Relaxed structures from a DFT study of interstitial H near the interface of amorphous SiO2 on amorphous InGaZnO4

They can include metastable forms and reference structures, such as a clean host or a free molecule. Learned potentials proposed many of the starting structures, and made any amorphous part.

A periodic cell (Ga40HIn40O300Si70Zn40, net moment 1 μB), relaxed in HSE06:
491
Lattice="11 11 0 -11 11 0 0 0 26.3236" pbc="T T T"
O -4.128 4.559 -0.002
O -6.233 10.326 -0.002
O 4.767 10.326 0
Si -1.689 10.083 0.089
Si 9.311 10.084 0.089
O -3.379 9.97 0.173
O 7.621 9.97 0.172
O -1.248 11.556 0.397
O 9.751 11.556 0.4
O -4.285 12.902 0.41
O 6.713 12.903 0.41
O 1.554 7.5 0.523
O 1.554 18.5 0.524
Zn -2.157 2.159 0.588
Zn 0.433 5.811 0.593
Zn -2.157 13.158 0.589
O -6.354 14.767 0.557
O 4.645 14.768 0.559
Zn 0.433 16.811 0.593
O 2.17 2.509 0.721
Ga -4.726 11.162 0.716
Ga 6.275 11.162 0.716
O 2.171 13.509 0.721
O -8.85 10.464 0.813
O 2.15 10.464 0.814
In -5.609 5.806 0.919
In 5.392 5.805 0.916
O -1.473 6.059 0.992
O -1.474 17.057 0.991
O -4.354 7.463 1.114
O 6.646 7.461 1.113
O -1.007 9.053 1.167
O -1.006 20.052 1.165
In -2.385 7.61 1.873
Ga 0.93 8.721 1.923
In -2.385 18.609 1.872
Ga 0.929 19.721 1.922
Zn 2.996 3.88 1.98
Zn 2.995 14.88 1.981
O -1.949 3.228 2.179
O 1.048 4.737 2.191
In -9.091 12.013 2.197
In 1.911 12.013 2.197
O -1.95 14.225 2.18
O 1.046 15.736 2.191
O -4.955 10.778 2.475
O 6.046 10.781 2.476
O 4.319 5.411 2.675
Zn -6.386 9.387 2.741
Zn 4.614 9.389 2.741
O 4.32 16.411 2.678
O -8.281 8.468 2.847
O 2.72 8.469 2.848
Ga -0.312 3.61 2.864
Ga -0.313 14.609 2.865
O -0.025 7.487 3.093
O -10.252 10.257 3.118
O 0.749 10.257 3.119
O -0.027 18.487 3.091
O -5.012 13.836 3.189
O 5.991 13.838 3.194
O 0.436 2.004 3.303
O 0.439 13.004 3.304
O -7.49 10.94 3.355
O 3.51 10.941 3.355
O -7.881 13.535 3.439
O 3.121 13.535 3.44
Zn -3.146 13.5 3.472
Zn 7.856 13.499 3.468
O -2.836 8.553 3.654
O 8.163 8.556 3.65
Zn 3.662 6.994 3.758
Ga -5.452 15.507 3.798
Ga 5.549 15.509 3.801
Zn 3.66 17.994 3.759
O -3.987 5.61 3.929
Zn 0.803 5.905 3.905
Zn -3.589 10.304 3.85
Zn 7.411 10.306 3.852
O -3.989 16.608 3.927
Zn 0.799 16.905 3.905
In -5.965 12.201 4.018
In 5.035 12.202 4.019
Ga -8.765 9.857 4.163
Ga 2.236 9.857 4.165
O -2.447 11.842 4.237
O 8.552 11.846 4.24
O -5.861 8.212 4.276
O 5.14 8.214 4.276
O -0.642 4.525 4.499
O -0.645 15.524 4.498
In -0.365 0.623 4.649
In -0.364 11.621 4.647
In -1.048 8.168 4.777
In -1.05 19.168 4.775
O 2.418 6.138 4.945
Zn -4.159 7.397 4.858
Zn 6.841 7.397 4.851
O 2.415 17.136 4.943
Ga -8.445 13.203 5.173
Ga 2.554 13.202 5.173
O -4.835 10.887 5.266
O 6.166 10.89 5.268
In -2.587 4.946 5.378
O -9.267 11.56 5.395
O 1.733 11.559 5.395
In -2.592 15.945 5.383
O -6.243 15.573 5.46
O 4.758 15.577 5.463
O -3.7 14.165 5.584
O 7.298 14.171 5.595
O -8.379 9.015 5.714
O 2.623 9.016 5.716
O -0.461 9.846 5.718
O -0.462 20.846 5.715
O -2.407 6.957 5.826
O -2.412 17.959 5.822
O -6.749 12.877 5.903
O 4.25 12.877 5.903
Zn -5.938 9.316 5.982
Zn 5.063 9.317 5.982
O 0.19 7.022 6.108
O 0.187 18.021 6.106
O -0.893 1.866 6.304
O 1.866 3.562 6.254
Zn -0.127 3.659 6.332
Ga 3.149 4.976 6.295
O -0.89 12.864 6.302
O 1.865 14.56 6.254
Zn -0.13 14.659 6.331
Ga 3.146 15.976 6.292
In -3.066 12.256 6.354
In 7.93 12.259 6.359
Ga 1.893 7.528 6.526
Ga 1.889 18.529 6.524
Ga -5.354 14.521 6.741
Ga 5.647 14.53 6.748
O -4.765 7.953 6.967
O 6.233 7.955 6.97
O -1.548 4.792 7.286
In -9.003 10.488 7.254
In 1.996 10.489 7.255
O -1.547 15.793 7.285
O 2.999 6.381 7.455
Ga -0.983 6.63 7.511
O -2.831 10.522 7.461
O 8.17 10.523 7.46
O 2.992 17.379 7.452
Ga -0.984 17.63 7.511
Zn -0.964 9.835 7.597
O -6.755 10.152 7.564
O 4.248 10.156 7.564
Ga -6.5 11.973 7.647
Ga 4.501 11.978 7.645
O -4.871 12.835 7.595
O 6.127 12.843 7.604
Zn -0.962 20.835 7.595
O -4.41 4.914 7.685
O -4.406 15.905 7.671
Ga -3.471 8.855 7.896
Ga 7.529 8.855 7.896
O -7.007 14.89 7.903
O 3.991 14.89 7.904
O 1.594 8.624 8.191
O -8.26 12.264 8.173
O 2.74 12.263 8.173
O 1.59 19.624 8.188
Zn -0.637 1.661 8.336
O -1.78 8.131 8.258
Zn -0.637 12.661 8.336
O -1.78 19.131 8.254
Zn -5.294 6.63 8.398
Zn 5.703 6.624 8.387
O -10.686 10.985 8.447
O 0.313 10.984 8.449
O -2.514 13.229 8.437
O 8.485 13.231 8.445
Ga 2.397 3.02 8.468
Ga 2.392 14.02 8.463
Ga -3.033 4.031 8.603
Ga -3.037 15.028 8.606
O 0.564 3.259 8.743
O 0.56 14.26 8.74
O 0.367 6.167 8.788
O 0.365 17.167 8.789
In 2.299 6.971 9.409
Ga -4.191 12.476 9.385
Ga 6.807 12.487 9.399
In 2.296 17.969 9.404
O -6.644 7.638 9.504
O 4.362 7.642 9.509
O -4.154 9.114 9.602
O 6.848 9.119 9.604
Ga -0.212 4.683 9.661
In -6.25 9.62 9.71
In 4.751 9.624 9.704
O -5.973 11.713 9.668
O 5.028 11.717 9.673
Ga -0.22 15.683 9.659
Zn -6.165 15.092 9.828
Zn 4.827 15.084 9.83
O -2.047 4.889 9.928
O -4.377 14.291 9.922
O 6.624 14.306 9.93
O -2.053 15.887 9.929
Zn 0.924 9.638 9.988
Zn 0.924 20.642 9.988
O -7.876 14.017 10.259
O 3.118 14.013 10.255
O -4.698 6.134 10.436
O -4.708 17.098 10.403
O 3.497 5.563 10.574
O 3.498 16.556 10.572
O -8.136 10.124 10.749
O 2.863 10.12 10.746
O -3.335 11.706 10.815
O 7.663 11.722 10.833
In -2.652 9.677 10.901
In 8.348 9.692 10.899
O -0.693 10.331 10.857
O 10.307 10.345 10.852
In -7.835 12.12 11.012
In 3.159 12.116 11.008
O 1.394 7.991 11.102
O 1.402 18.994 11.097
Ga -3.059 5.835 11.218
Ga -3.069 16.841 11.225
O 0.539 4.966 11.327
Ga -6.214 6.731 11.318
Ga 4.798 6.732 11.315
O 0.538 15.959 11.324
O -1.221 2.497 11.444
O -1.22 13.483 11.438
Zn 2.378 4.286 11.53
Zn 2.372 15.279 11.528
O -1.974 18.264 11.639
O -2.011 7.266 11.677
In -3.25 13.624 11.795
In 7.751 13.651 11.811
Ga -0.404 0.887 11.855
Ga -0.403 11.876 11.855
O 1.295 1.572 11.998
O 1.293 12.567 11.998
O -6.247 8.478 12.069
O 4.752 8.476 12.081
O -5.264 13.483 12.35
In 0.147 17.896 12.346
In 0.139 6.898 12.356
O 5.735 13.506 12.353
Zn -0.424 3.83 12.622
O -3.384 4.627 12.574
Zn -0.439 14.826 12.613
O -3.366 15.59 12.56
In -8.296 8.906 12.733
In 2.7 8.902 12.735
O -3.424 9.476 12.813
O 7.57 9.465 12.809
H -4.159 17.831 12.882
O 4.574 5.687 13.074
O -7.375 12.133 13.08
O 3.628 12.14 13.072
O 4.58 16.704 13.075
O 2.204 6.848 13.392
O -1.059 11.028 13.423
O 9.939 11.026 13.418
O 2.204 17.849 13.387
O 2.463 4.162 13.463
Zn -2.483 7.894 13.536
Ga -5.238 9.188 13.532
Ga 5.748 9.222 13.537
Si -5.862 12.534 13.548
Si 5.136 12.55 13.544
O 2.473 15.162 13.46
Zn -2.487 18.88 13.51
O -0.747 5.488 13.658
O -0.59 8.371 13.709
O -5.058 11.123 13.673
O 5.949 11.142 13.661
Zn 7.927 11.187 13.75
O -0.744 16.488 13.651
O -0.598 19.368 13.698
O -9.626 10.107 13.766
O 1.377 10.114 13.766
Zn -3.078 11.186 13.764
Si 3.13 5.61 13.903
In -5.008 15.216 13.881
In 5.981 15.23 13.89
Si 3.133 16.614 13.897
In 1.922 2.057 14.002
O -2.755 13.082 14.006
In 1.921 13.055 13.999
O 8.245 13.085 14.004
O -0.125 2.675 14.151
Si -0.155 9.861 14.158
O -0.126 13.684 14.152
Si -0.16 20.855 14.153
O -4.321 7.772 14.421
O 6.659 7.884 14.55
O -6.905 9.215 14.522
O 4.08 9.239 14.519
O -5.846 13.543 14.78
O 5.144 13.55 14.781
Si -1.518 2.534 14.975
Si -1.519 13.537 14.974
Si -1.229 5.439 15.198
Si -1.232 16.442 15.187
O -2.329 6.63 15.423
O -2.335 17.638 15.391
O -1.897 4.01 15.537
O -4.633 5.311 15.523
O 3.425 5.634 15.491
O -1.905 15.016 15.529
O -4.645 16.343 15.488
O 3.43 16.634 15.485
Si -3.974 6.73 15.632
O -0.633 10.013 15.716
Si -3.969 17.745 15.666
O -0.643 21.005 15.71
O -8.874 12.996 15.971
O 2.127 12.961 15.966
O 0.046 5.671 16.143
Si -6.927 9.688 16.085
Si 4.08 9.686 16.09
O 0.033 16.68 16.144
O -1.265 1.53 16.21
O -1.265 12.539 16.214
O -5.61 10.6 16.289
O 5.383 10.62 16.282
O -8.239 10.506 16.519
O -3.097 10.774 16.481
O 7.899 10.773 16.489
O 2.762 10.475 16.559
Si -1.489 11.003 16.658
Si 9.508 10.996 16.657
Si 3.6 5.115 17.019
Si 3.598 16.118 17.015
O 6.717 7.328 17.134
O -4.324 7.391 17.059
O 4.303 8.44 17.076
O -6.752 8.453 17.095
Si -8.517 11.991 17.144
O -6.593 14.74 17.073
O 4.389 14.735 17.077
Si 2.483 11.973 17.153
Si -4.482 11.189 17.256
Si 6.512 11.193 17.257
O -4.681 12.785 17.416
O 6.316 12.789 17.422
O 2.102 4.95 17.635
Si 0.587 5.506 17.64
O 2.098 15.965 17.628
Si 0.58 16.512 17.639
Si -5.72 7.493 17.876
Si 5.295 7.476 17.9
Si -6.034 13.526 17.948
O 4.456 6.109 17.976
O -7.206 12.417 18.013
O 3.792 12.411 18.019
Si 4.959 13.525 17.951
O 4.466 17.11 17.961
O -1.068 10.758 18.186
O 9.938 10.754 18.183
O -9.719 11.918 18.219
O 1.278 11.918 18.227
O 0.565 6.994 18.284
O 0.553 17.998 18.288
O -0.397 4.543 18.496
O -0.397 15.541 18.494
O -4.53 10.531 18.733
O 6.458 10.526 18.73
Si -0.067 0.701 19.046
Si -0.071 11.702 19.052
O -0.904 2.064 19.281
O -5.256 8.075 19.323
O 5.735 8.075 19.347
O -0.908 13.065 19.286
O -5.653 14.089 19.424
O 5.342 14.089 19.426
O 2.594 8.114 19.6
O 2.589 19.11 19.601
Si 1.154 7.382 19.721
Si 1.147 18.382 19.724
Si -0.653 3.572 19.76
Si -0.654 14.573 19.761
Si -5.133 9.599 19.897
Si 5.862 9.605 19.904
O -6.66 9.955 20.321
O 4.337 9.962 20.333
O 3.117 3.994 20.46
O 0.165 8.393 20.501
O -10.719 11.028 20.462
O 0.274 11.026 20.467
O 3.115 14.998 20.463
O 0.163 19.395 20.505
O 1.355 6.029 20.566
O 1.346 17.028 20.567
O 0.65 3.523 20.701
O -1.891 4.095 20.684
O 0.649 14.522 20.701
Si -6.301 14.841 20.677
Si 4.697 14.842 20.679
O -1.891 15.1 20.685
O 5.253 5.353 20.871
Si -7.673 8.825 20.858
Si 3.327 8.825 20.863
O 5.253 16.353 20.87
Si 1.773 4.578 21.103
Si 1.769 15.579 21.105
O -4.28 9.774 21.247
O 6.722 9.786 21.249
Si 0.608 9.718 21.332
Si 0.61 20.722 21.332
O -6.955 7.658 21.736
O 4.043 7.657 21.741
O -8.819 9.582 21.708
O 2.178 9.579 21.71
O -6.03 14 22.027
O 4.968 14.001 22.03
Si -5.995 6.404 22.069
Si 5.006 6.405 22.07
Si -2.181 3.961 22.269
Si -2.18 14.964 22.27
O -4.532 6.955 22.423
O 6.47 6.957 22.422
O -3.456 14.026 22.534
O 7.543 14.023 22.532
O 1.912 4.737 22.697
O -0.171 9.803 22.722
O 1.908 15.737 22.699
O -0.171 20.811 22.721
O -2.108 8.033 22.835
Si -4.241 10.36 22.771
Si 6.759 10.365 22.776
O -2.107 19.038 22.834
O -4.918 11.825 22.876
O 6.079 11.828 22.886
O -0.849 3.43 23.008
O -2.469 5.409 22.989
Si -4.885 13.422 22.998
Si 6.114 13.425 23.001
O -0.848 14.431 23.008
O -2.467 16.412 22.99
O -2.661 10.599 23.079
O 8.34 10.604 23.083
Si -3.151 6.874 23.209
Si -3.149 17.878 23.208
O 4.363 5.572 23.33
O 4.359 16.573 23.328
Si -1.57 9.464 23.402
Si 9.432 9.469 23.402
O -4.893 9.357 23.831
O 6.108 9.357 23.831
Si 2.914 5.073 23.899
Si 2.913 16.073 23.899
O -5.216 13.881 24.518
O 5.786 13.89 24.52
Si -0.44 3.462 24.577
Si -0.439 14.462 24.577
O 2.362 6.357 24.733
O 2.362 17.357 24.735
O 0.728 2.38 24.832
O 2.961 3.709 24.786
O -3.421 6.911 24.816
O 0.729 13.38 24.831
O 2.962 14.709 24.786
O -3.418 17.915 24.816
O -1.32 9.409 24.987
O -1.317 20.412 24.986
O -8.173 9.097 25.076
O 2.828 9.098 25.076
O -8.026 11.936 25.101
O 2.975 11.936 25.102
O -0.119 4.953 25.171
O -0.117 15.953 25.171
O -1.871 3.195 25.33
O -1.869 14.195 25.33
Si 2.241 2.381 25.426
Si 2.241 13.381 25.427
In -2.306 5.278 25.645
In -4.813 8.454 25.624
In 6.188 8.454 25.624
In -2.305 16.279 25.642
Si 2.751 7.591 25.711
Si 2.75 18.591 25.712
Si -7.838 10.496 25.877
Si 3.163 10.495 25.878
Si -5.052 14.219 26.089
Si 5.948 14.221 26.092
O -6.697 7.292 26.188
O 4.303 7.292 26.187
O -4.129 15.559 26.313

A periodic cell (Ga40HIn40O300Si70Zn40, charge -1), relaxed in HSE06:
491
Lattice="11 11 0 -11 11 0 0 0 26.3236" pbc="T T T"
O 4.777 10.329 0.001
Si -1.683 10.057 0.085
Si 9.313 10.079 0.091
O -3.374 9.956 0.16
O 7.623 9.968 0.164
O -1.236 11.534 0.36
O 9.746 11.554 0.399
O -4.275 12.887 0.379
O 6.723 12.907 0.406
O 1.563 7.5 0.524
O -6.348 14.76 0.538
O 1.551 18.499 0.528
Zn -2.147 2.163 0.611
Zn 0.439 5.81 0.619
Zn -2.141 13.136 0.584
O 4.648 14.766 0.557
Zn 0.438 16.797 0.612
O 2.181 2.513 0.727
Ga -4.715 11.154 0.707
Ga 6.287 11.168 0.714
O 2.181 13.516 0.725
O -8.826 10.478 0.817
O 2.161 10.473 0.812
In -5.615 5.801 0.915
In 5.396 5.797 0.898
O -1.47 6.051 0.999
O -1.469 17.05 0.991
O 6.655 7.45 1.118
O -4.356 7.454 1.113
O -1.01 9.04 1.18
O -1.008 20.048 1.169
In -2.391 7.595 1.882
Ga 0.955 8.704 1.942
In -2.372 18.595 1.889
Ga 0.927 19.703 1.944
Zn 3.003 3.878 1.988
Zn 2.98 14.89 2.008
O -1.939 3.232 2.198
O 1.064 4.739 2.212
In -9.07 12.013 2.21
In 1.928 12.017 2.202
O -1.941 14.186 2.171
O 1.044 15.73 2.205
O -4.937 10.746 2.459
O 6.069 10.789 2.471
O 4.325 5.402 2.655
Zn 4.64 9.391 2.732
O 4.332 16.405 2.681
O -8.277 8.458 2.848
O 2.738 8.462 2.848
Zn -6.366 9.367 2.759
Ga -0.296 3.609 2.879
Ga -0.326 14.603 2.888
O 0.012 7.465 3.099
O 0.778 10.246 3.122
O -10.235 10.253 3.121
O -5.01 13.804 3.113
O -0.041 18.481 3.099
O 6.01 13.848 3.191
O 0.436 1.991 3.293
O 3.533 10.943 3.335
O 0.461 13.003 3.313
O -7.466 10.93 3.358
O -7.873 13.526 3.446
Zn -3.12 13.478 3.494
O 3.139 13.537 3.455
Zn 7.873 13.5 3.497
O -2.813 8.514 3.674
O 8.167 8.551 3.658
Zn 3.694 6.989 3.751
Zn -3.566 10.269 3.835
Ga -5.434 15.471 3.75
Ga 5.572 15.516 3.807
Zn 3.657 17.982 3.764
Zn 7.418 10.305 3.861
Zn 0.758 16.89 3.949
O -3.957 5.608 3.95
Zn 0.84 5.897 3.96
In -5.926 12.182 4.005
In 5.046 12.215 4.013
O -3.988 16.578 3.961
O 5.164 8.213 4.244
Ga -8.747 9.851 4.162
Ga 2.272 9.86 4.172
O -2.393 11.767 4.208
O -5.852 8.182 4.28
O 8.567 11.838 4.254
O -0.612 4.516 4.516
O -0.684 15.524 4.499
In -0.325 11.589 4.639
In -0.346 0.619 4.658
Zn 6.847 7.385 4.842
In -1.004 8.15 4.782
In -1.061 19.157 4.796
Zn -4.138 7.384 4.889
O 2.411 17.12 4.938
O 2.479 6.135 4.982
O -4.825 10.841 5.239
Ga -8.4 13.21 5.193
Ga 2.578 13.199 5.194
O 6.158 10.893 5.255
In -2.562 4.935 5.403
O 1.785 11.539 5.395
O -9.238 11.572 5.401
O -3.667 13.996 5.437
O -6.231 15.485 5.405
O 4.78 15.595 5.467
O 7.322 14.16 5.59
In -2.728 15.907 5.551
O -8.363 9.012 5.71
O 2.719 9.011 5.708
O -0.368 9.809 5.721
O -0.436 20.838 5.717
O -2.346 6.946 5.848
O -2.414 17.949 5.847
O -6.698 12.859 5.914
O 4.286 12.906 5.91
Zn -5.925 9.3 5.985
Zn 5.043 9.344 5.967
O 0.274 6.993 6.099
O 0.198 18.021 6.103
O -0.869 1.864 6.31
Zn -0.082 3.649 6.345
O 1.913 3.574 6.272
Ga 3.236 4.968 6.32
In -3.001 12.188 6.34
O -0.836 12.834 6.287
O 1.881 14.559 6.269
Zn -0.128 14.657 6.263
Ga 3.159 15.982 6.289
In 7.949 12.253 6.373
Ga 1.991 7.513 6.529
Ga 1.895 18.535 6.528
Ga -5.335 14.373 6.647
Ga 5.659 14.528 6.748
O 6.206 7.963 6.925
O -4.734 7.924 6.954
O -1.5 4.777 7.294
In -8.988 10.489 7.254
In 2.052 10.474 7.271
O -1.455 15.771 7.291
O -2.763 10.445 7.408
O 8.167 10.491 7.43
O -4.215 15.717 7.363
O 3.236 6.433 7.457
Ga -0.914 6.612 7.498
O 2.998 17.382 7.45
Ga -0.975 17.623 7.509
Zn -0.897 9.783 7.596
O -6.754 10.121 7.571
O 4.268 10.184 7.59
O -4.819 12.729 7.575
O 6.154 12.847 7.613
Zn -0.964 20.826 7.596
O -4.369 4.912 7.665
Ga -6.472 11.931 7.691
Ga 4.515 12.002 7.669
Ga -3.423 8.804 7.889
Ga 7.51 8.826 7.896
O -6.949 14.882 7.882
O 4.016 14.905 7.911
O 1.62 8.585 8.143
Zn 5.4 6.74 8.235
O -8.232 12.27 8.184
O 2.745 12.297 8.151
O 1.595 19.626 8.18
Zn -0.609 1.666 8.344
O -1.728 8.089 8.276
Zn -0.579 12.654 8.317
O -1.786 19.126 8.251
Zn -5.289 6.618 8.395
O -10.676 10.982 8.434
O 0.354 10.959 8.446
O -2.467 13.17 8.417
Ga 2.446 3.033 8.49
O 8.51 13.233 8.452
Ga 2.391 14.05 8.456
Ga -3.004 4.036 8.608
Ga -3.034 14.972 8.591
O 0.601 3.248 8.76
O 0.461 6.125 8.75
O 0.567 14.255 8.784
O 0.365 17.177 8.801
Ga -4.147 12.424 9.375
Ga 6.824 12.504 9.414
In 2.286 17.973 9.403
In 2.305 7.028 9.46
O -6.641 7.636 9.496
O 4.322 7.77 9.576
O -4.132 9.111 9.578
O 6.838 9.134 9.596
Ga -0.272 15.691 9.643
Ga -0.177 4.683 9.666
In -6.242 9.607 9.741
O -5.954 11.688 9.673
O 5.027 11.785 9.696
In 4.757 9.716 9.816
Zn 4.831 15.085 9.846
Zn -6.09 15.206 9.778
O -2.018 4.922 9.917
O -4.351 14.229 9.86
O 6.645 14.328 9.932
O -2.108 15.92 9.892
O -4.857 16.885 9.918
Zn 0.921 9.715 10.025
Zn 0.935 20.671 9.988
O -7.82 14.074 10.267
O 3.109 14.054 10.256
O -4.705 6.134 10.428
O 3.499 5.679 10.622
O 3.482 16.575 10.578
O 2.787 10.208 10.699
O -8.139 10.153 10.755
O 10.305 10.364 10.834
O -3.327 11.7 10.848
O 7.676 11.727 10.842
In -2.646 9.668 10.9
In 8.36 9.658 10.888
O -0.715 10.388 10.852
In -7.814 12.159 11.015
In 3.105 12.174 11.025
O 1.347 8.05 11.118
Ga -3.293 16.936 11.079
O 1.376 19.011 11.085
Ga -3.057 5.847 11.206
O 0.555 4.997 11.33
Ga -6.221 6.739 11.315
Ga 4.939 6.819 11.257
O 0.49 15.991 11.316
O -1.218 2.528 11.439
O -1.261 13.538 11.434
Zn 2.438 4.36 11.539
Zn 2.321 15.316 11.516
O -2.078 18.3 11.552
O -2.03 7.294 11.673
Ga -0.412 0.906 11.836
In -3.295 13.693 11.76
In 7.753 13.669 11.819
Ga -0.448 11.934 11.85
O 1.291 1.584 11.982
H 6.429 6.978 12.004
O 1.248 12.631 12.009
O -6.254 8.497 12.054
O 4.655 8.666 12.055
O -5.303 13.475 12.303
In 0.048 17.926 12.277
In 0.126 6.919 12.373
O 5.73 13.521 12.358
O -3.508 15.67 12.439
Zn -0.386 3.847 12.62
O -3.397 4.651 12.567
Zn -0.488 14.873 12.614
In -8.325 8.907 12.722
In 2.663 8.922 12.76
O -3.453 9.492 12.801
O 7.524 9.512 12.777
O 4.481 5.692 13.126
O -7.395 12.149 13.093
O 3.596 12.185 13.078
O 4.566 16.731 13.073
O 2.126 6.879 13.435
O -1.091 11.068 13.416
O 9.918 11.054 13.396
O 2.179 17.869 13.375
Zn -2.592 18.873 13.438
O 2.37 4.189 13.478
Zn -2.507 7.919 13.536
Ga -5.255 9.215 13.528
Ga 5.71 9.24 13.528
Si -5.876 12.567 13.536
O 2.452 15.191 13.45
Si 5.111 12.575 13.552
O -0.818 16.535 13.636
O -0.688 19.385 13.631
O -0.771 5.501 13.66
O -0.625 8.409 13.705
O -5.078 11.151 13.682
Zn -3.106 11.243 13.676
O 5.908 11.166 13.699
Zn 7.893 11.209 13.692
O -9.671 10.08 13.756
O 1.345 10.154 13.764
In -5.07 15.298 13.843
Si 3.055 5.632 13.934
In 5.964 15.254 13.879
Si 3.111 16.642 13.886
In 1.905 2.083 13.991
O -2.783 13.134 13.976
In 1.888 13.105 14.005
O 8.221 13.099 13.994
O -0.147 2.68 14.148
Si -0.187 9.9 14.15
Si -0.214 20.852 14.117
O -0.158 13.729 14.156
O -4.333 7.796 14.427
O 6.66 7.888 14.487
O -6.922 9.231 14.511
O 4.054 9.227 14.557
O -5.854 13.598 14.749
O 5.114 13.589 14.78
Si -1.54 2.536 14.965
Si -1.56 13.576 14.964
Si -1.25 5.442 15.2
Si -1.272 16.481 15.186
O -2.343 6.638 15.435
O -2.359 17.673 15.433
O -1.918 4.012 15.535
O -4.651 5.33 15.516
O 3.33 5.658 15.529
O -1.941 15.052 15.527
O -4.666 16.373 15.482
O 3.416 16.653 15.476
Si -3.988 6.747 15.632
Si -4.002 17.785 15.64
O -0.658 10.05 15.709
O -0.693 20.992 15.678
O -8.891 13.009 15.964
O 2.102 13.003 15.973
Si -6.948 9.702 16.075
Si 4.042 9.696 16.114
O 0.015 16.69 16.127
O -1.292 1.524 16.196
O 0.025 5.662 16.152
O -1.316 12.57 16.204
O -5.634 10.613 16.291
O 5.352 10.617 16.317
O -8.261 10.517 16.511
O -3.121 10.78 16.506
O 7.873 10.768 16.511
O 2.729 10.512 16.558
Si 9.481 10.988 16.64
Si -1.518 11.033 16.653
Si 3.558 5.127 17.038
Si 3.585 16.133 17.003
O -4.344 7.404 17.061
O 6.652 7.385 17.098
O -6.775 8.465 17.084
O 4.225 8.465 17.129
Si -8.533 12.004 17.133
O -6.627 14.755 17.068
O 4.387 14.757 17.077
Si 2.461 12.008 17.153
Si -4.507 11.206 17.257
Si 6.492 11.196 17.271
O -4.703 12.804 17.402
O 6.301 12.795 17.418
O 2.084 15.968 17.612
Si 0.566 16.519 17.619
O 2.071 4.943 17.682
Si 0.557 5.502 17.652
Si -5.743 7.51 17.869
Si 5.253 7.495 17.899
Si -6.056 13.542 17.935
Si 4.95 13.541 17.944
O 4.428 6.117 17.986
O -7.222 12.427 18.004
O 3.774 12.439 18.018
O 4.441 17.129 17.959
O 9.939 10.748 18.161
O -1.076 10.784 18.177
O -9.73 11.935 18.215
O 1.263 11.96 18.237
O 0.533 6.992 18.294
O 0.55 18.001 18.279
O -0.434 4.541 18.506
O -0.407 15.549 18.485
O -4.566 10.562 18.742
O 6.44 10.545 18.753
Si -0.079 0.697 19.032
Si -0.086 11.72 19.052
O -0.921 2.055 19.285
O -5.281 8.096 19.317
O 5.718 8.078 19.349
O -0.93 13.078 19.299
O -5.67 14.102 19.412
O 5.343 14.1 19.421
O 2.573 8.104 19.611
O 2.582 19.123 19.599
Si 1.13 7.379 19.727
Si 1.145 18.383 19.714
Si -0.668 3.562 19.766
Si -0.661 14.589 19.757
Si -5.152 9.616 19.9
Si 5.844 9.605 19.911
O -6.675 9.969 20.343
O 4.318 9.961 20.341
O -10.727 11.017 20.445
O 3.109 4.003 20.473
O 0.145 8.397 20.503
O 0.262 11.03 20.461
O 3.113 14.988 20.467
O 0.153 19.385 20.503
O 1.324 6.028 20.577
O 1.358 17.032 20.557
O 0.643 3.516 20.696
O -1.9 4.082 20.701
O 0.645 14.532 20.692
Si -6.307 14.846 20.673
Si 4.697 14.844 20.677
O -1.89 15.124 20.689
O 5.251 5.358 20.868
Si -7.685 8.829 20.863
Si 3.31 8.821 20.867
O 5.243 16.36 20.866
Si 1.758 4.578 21.107
Si 1.77 15.582 21.101
O -4.284 9.777 21.244
Si 0.592 9.723 21.33
O 6.705 9.775 21.258
Si 0.596 20.716 21.325
O -6.962 7.661 21.736
O 4.033 7.656 21.746
O -8.837 9.575 21.714
O 2.16 9.577 21.713
O -6.021 13.995 22.014
O 4.981 14.005 22.025
Si -6.001 6.407 22.068
Si 4.999 6.404 22.07
Si -2.181 3.948 22.285
Si -2.177 14.966 22.271
O -4.534 6.949 22.42
O 6.463 6.951 22.429
O -3.447 14.016 22.521
O 7.552 13.999 22.55
O 1.895 4.736 22.702
O -0.185 9.808 22.72
O 1.904 15.744 22.695
O -0.19 20.815 22.709
O -2.108 8.018 22.825
Si -4.249 10.352 22.773
Si 6.743 10.356 22.783
O -2.115 19.034 22.838
O -4.916 11.822 22.877
O 6.062 11.819 22.889
O -0.844 3.429 23.023
O -2.48 5.395 23.001
Si -4.879 13.42 22.988
Si 6.112 13.416 23.005
O -0.842 14.435 23.007
O -2.473 16.407 23
O -2.671 10.58 23.097
O 8.323 10.598 23.093
Si -3.156 6.866 23.21
Si -3.157 17.873 23.216
O 4.353 5.564 23.323
O 4.355 16.575 23.326
Si -1.575 9.446 23.406
Si 9.421 9.467 23.405
O -4.91 9.344 23.822
O 6.095 9.348 23.838
Si 2.905 5.076 23.898
Si 2.907 16.081 23.899
O -5.209 13.891 24.503
O 5.779 13.885 24.52
Si -0.433 3.462 24.593
Si -0.433 14.459 24.578
O 2.362 6.368 24.725
O 2.357 17.368 24.729
O 0.733 2.377 24.844
O 2.957 3.715 24.787
O -3.422 6.912 24.817
O 0.739 13.379 24.83
O 2.961 14.719 24.786
O -3.42 17.911 24.823
O -1.316 9.366 24.988
O -1.312 20.411 24.986
O -8.176 9.102 25.079
O 2.835 9.104 25.078
O -8.015 11.943 25.098
O 2.988 11.944 25.103
O -0.109 4.953 25.185
O -0.11 15.948 25.175
O -1.863 3.195 25.345
O -1.862 14.187 25.327
Si 2.248 2.383 25.434
Si 2.25 13.386 25.432
In -2.301 5.28 25.649
In -4.818 8.453 25.625
In 6.193 8.453 25.635
In -2.297 16.271 25.645
Si 2.755 7.596 25.709
Si 2.745 18.596 25.715
Si -7.827 10.502 25.875
Si 3.172 10.502 25.879
Si -5.042 14.21 26.078
Si 5.951 14.221 26.091
O -6.702 7.292 26.188
O 4.308 7.292 26.18
O -4.127 4.563 26.31
O -6.219 10.325 26.299
O -4.12 15.551 26.308
